Relaxed crystal structures

KGdTe2 (R-3m), relaxed in r2SCAN:
{"group": "R-3m", "cell": {"a": 4.533, "c": 24.508}, "sites": [["K", "3a", 0, 0, 0], ["Gd", "3b", 0, 0, 0.5], ["Te", "6c", 0, 0, 0.2371]]}

Mg3MnTe4 (P-3m1), relaxed in r2SCAN:
{"group": "P-3m1", "cell": {"a": 4.196, "c": 13.649}, "sites": [["Mn", "1a", 0, 0, 0], ["Mg", "2c", 0, 0, 0.2483], ["Mg", "1b", 0, 0, 0.5], ["Te", "2d", "1/3", "2/3", 0.1218], ["Te", "2d", "1/3", "2/3", 0.6259]]}

Mg3MnTe4 (P-4m2), relaxed in r2SCANh:
{"group": "P-4m2", "cell": {"a": 4.545, "c": 12.863}, "sites": [["Mg", "1a", 0, 0, 0], ["Mg", "2f", 0.5, 0.5, 0.2522], ["Mn", "1d", 0, 0, 0.5], ["Te", "2g", 0, 0.5, 0.1262], ["Te", "2g", 0, 0.5, 0.6213]]}

Mg3MnTe4 (P-3m1), relaxed in r2SCANh:
{"group": "P-3m1", "cell": {"a": 4.208, "c": 13.593}, "sites": [["Mn", "1a", 0, 0, 0], ["Mg", "2c", 0, 0, 0.2485], ["Mg", "1b", 0, 0, 0.5], ["Te", "2d", "1/3", "2/3", 0.1223], ["Te", "2d", "1/3", "2/3", 0.6258]]}

Mg3MnTe4 (P-43m), relaxed in r2SCAN:
{"group": "P-43m", "cell": {"a": 6.435}, "sites": [["Mn", "1a", 0, 0, 0], ["Mg", "3c", 0, 0.5, 0.5], ["Te", "4e", 0.2469, 0.2469, 0.2469]]}
